Relaxed structures from a DFT study of Al on Si's site next to interstitial Ni in Si (Fd-3m)

They can include metastable forms, forms that only their symmetry keeps from distorting, and reference structures, such as a clean host or a free molecule. Many lattices were held, and may come from another functional. Learned potentials proposed many of the starting structures, and made any amorphous part.

A supercell with the defect (1 Al, 1 Ni and 215 Si atoms, net moment 1 μB), relaxed in HSE06:
217
Lattice="16.3327 0 0 0 0 16.3327 0 -16.3327 0" pbc="T T T"
Si 11.568 -15.652 0.68
Si 0.65 -15.642 0.67
Al 6.231 -15.644 0.671
Si 3.37 -12.888 0.681
Si 8.868 -12.915 0.662
Si 14.28 -12.923 0.674
Si 0.661 -10.189 0.674
Si 6.125 -10.209 0.68
Si 11.577 -10.197 0.678
Si 3.402 -7.487 0.68
Si 8.85 -7.49 0.681
Si 14.287 -7.487 0.68
Si 0.662 -4.78 0.684
Si 6.134 -4.778 0.685
Si 11.582 -4.778 0.683
Si 3.39 -2.13 0.657
Si 8.881 -2.063 0.703
Si 14.287 -2.043 0.682
Ni 4.044 -16.272 1.3
Si 10.203 -14.295 2.038
Si 15.632 -14.283 2.039
Si 7.497 -11.572 2.03
Si 12.925 -11.566 2.041
Si 2.015 -11.537 2.035
Si 4.765 -8.848 2.041
Si 10.211 -8.848 2.042
Si 15.643 -8.839 2.043
Si 2.041 -6.128 2.042
Si 7.494 -6.133 2.047
Si 12.936 -6.131 2.044
Si 10.233 -3.425 2.047
Si 15.648 -3.406 2.043
Si 1.981 -0.683 2.044
Si 12.927 -0.682 2.043
Si 4.681 -14.2 2.107
Si 4.777 -3.426 2.052
Si 7.548 -0.734 2.095
Si 8.881 -15.675 3.424
Si 14.287 -15.654 3.403
Si 0.663 -12.916 3.389
Si 6.158 -12.936 3.411
Si 11.566 -12.934 3.398
Si 3.404 -10.21 3.4
Si 8.849 -10.211 3.401
Si 14.285 -10.205 3.402
Si 0.682 -7.489 3.403
Si 6.127 -7.491 3.405
Si 11.568 -7.486 3.405
Si 3.408 -4.778 3.408
Si 8.849 -4.766 3.407
Si 14.293 -4.769 3.408
Si 0.682 -2.065 3.426
Si 6.135 -2.055 3.416
Si 11.577 -2.049 3.41
Si 3.39 -15.629 3.491
Si 1.986 -14.275 4.781
Si 7.503 -14.314 4.768
Si 12.927 -14.292 4.765
Si 4.77 -11.575 4.758
Si 10.208 -11.573 4.763
Si 15.644 -11.563 4.764
Si 7.488 -8.853 4.764
Si 2.044 -8.85 4.764
Si 12.927 -8.846 4.765
Si 4.768 -6.134 4.771
Si 10.207 -6.127 4.767
Si 15.656 -6.128 4.766
Si 2.057 -3.416 4.777
Si 7.48 -3.417 4.778
Si 12.934 -3.409 4.77
Si 4.777 -0.691 4.787
Si 10.233 -0.686 4.786
Si 15.648 -0.682 4.767
Si 0.662 -15.656 6.14
Si 6.134 -15.657 6.138
Si 11.582 -15.655 6.139
Si 3.402 -12.935 6.117
Si 8.849 -12.935 6.126
Si 14.287 -12.929 6.124
Si 0.68 -10.208 6.122
Si 6.125 -10.211 6.126
Si 11.568 -10.21 6.124
Si 3.403 -7.491 6.128
Si 8.847 -7.49 6.126
Si 14.291 -7.487 6.126
Si 0.683 -4.77 6.13
Si 6.127 -4.776 6.136
Si 11.568 -4.767 6.128
Si 3.408 -2.047 6.139
Si 8.849 -2.046 6.127
Si 14.293 -2.048 6.129
Si 4.763 -14.293 7.485
Si 10.211 -14.293 7.489
Si 15.642 -14.288 7.492
Si 2.042 -11.569 7.48
Si 7.486 -11.572 7.485
Si 12.928 -11.568 7.485
Si 4.764 -8.849 7.487
Si 10.208 -8.849 7.486
Si 15.652 -8.848 7.486
Si 2.044 -6.129 7.49
Si 7.488 -6.131 7.492
Si 12.931 -6.126 7.487
Si 4.768 -3.41 7.495
Si 10.207 -3.406 7.488
Si 15.656 -3.405 7.489
Si 2.041 -0.681 7.489
Si 7.494 -0.686 7.494
Si 12.936 -0.684 7.492
Si 3.402 -15.652 8.848
Si 14.287 -15.652 8.847
Si 0.68 -12.928 8.842
Si 6.123 -12.93 8.846
Si 11.569 -12.929 8.847
Si 3.402 -10.209 8.845
Si 8.846 -10.208 8.845
Si 14.29 -10.208 8.846
Si 0.68 -7.488 8.848
Si 6.124 -7.486 8.846
Si 11.568 -7.486 8.847
Si 14.291 -4.765 8.848
Si 0.682 -2.043 8.85
Si 11.568 -2.044 8.847
Si 8.85 -15.653 8.851
Si 3.403 -4.767 8.852
Si 8.846 -4.766 8.85
Si 6.127 -2.044 8.852
Si 2.039 -14.288 10.203
Si 7.486 -14.291 10.207
Si 12.934 -14.289 10.204
Si 4.763 -11.567 10.205
Si 10.207 -11.568 10.206
Si 15.654 -11.567 10.205
Si 2.042 -8.847 10.208
Si 7.487 -8.84 10.201
Si 12.93 -8.847 10.207
Si 4.764 -6.126 10.21
Si 10.208 -6.125 10.209
Si 15.652 -6.125 10.208
Si 2.044 -3.403 10.211
Si 7.488 -3.403 10.214
Si 12.927 -3.404 10.207
Si 4.765 -0.68 10.208
Si 10.211 -0.681 10.209
Si 15.643 -0.682 10.2
Si 0.661 -15.646 11.549
Si 6.125 -15.652 11.569
Si 11.577 -15.65 11.558
Si 3.4 -12.928 11.564
Si 8.846 -12.927 11.566
Si 14.291 -12.926 11.566
Si 0.681 -10.208 11.569
Si 6.123 -10.193 11.554
Si 11.567 -10.206 11.567
Si 3.401 -7.484 11.57
Si 8.846 -7.484 11.569
Si 14.29 -7.485 11.568
Si 0.68 -4.762 11.569
Si 6.125 -4.765 11.572
Si 11.567 -4.763 11.57
Si 3.404 -2.039 11.57
Si 8.849 -2.04 11.572
Si 14.285 -2.041 11.565
Si 4.763 -14.286 12.923
Si 10.224 -14.289 12.913
Si 15.648 -14.288 12.927
Si 2.041 -11.569 12.93
Si 12.931 -11.565 12.926
Si 7.481 -11.547 12.908
Si 4.763 -8.844 12.928
Si 10.207 -8.845 12.929
Si 15.654 -8.844 12.928
Si 2.042 -6.119 12.93
Si 7.486 -6.124 12.933
Si 12.928 -6.124 12.929
Si 4.77 -3.397 12.936
Si 10.208 -3.402 12.934
Si 15.644 -3.404 12.924
Si 2.015 -0.674 12.898
Si 7.497 -0.669 12.933
Si 12.925 -0.68 12.927
Si 3.37 -15.653 14.249
Si 8.868 -15.633 14.276
Si 14.28 -15.646 14.284
Si 0.678 -12.93 14.291
Si 6.125 -12.9 14.26
Si 11.569 -12.924 14.284
Si 3.4 -10.203 14.289
Si 8.846 -10.205 14.288
Si 14.291 -10.205 14.287
Si 0.68 -7.481 14.288
Si 6.123 -7.485 14.291
Si 11.569 -7.486 14.289
Si 3.402 -4.756 14.296
Si 8.849 -4.765 14.295
Si 14.287 -4.763 14.29
Si 6.158 -2.05 14.296
Si 0.663 -2.028 14.276
Si 11.566 -2.038 14.295
Si 12.923 -14.287 15.648
Si 7.525 -14.221 15.582
Si 4.763 -11.562 15.646
Si 10.223 -11.552 15.649
Si 15.648 -11.566 15.648
Si 2.038 -8.842 15.649
Si 12.934 -8.843 15.65
Si 15.641 -6.131 15.649
Si 1.986 -3.42 15.636
Si 4.681 -0.747 15.56
Si 15.632 -0.679 15.644
Si 2.041 -14.294 15.654
Si 7.485 -8.846 15.652
Si 4.763 -6.124 15.654
Si 10.211 -6.128 15.654
Si 7.503 -3.407 15.675
Si 12.927 -3.404 15.653
Si 10.203 -0.677 15.656
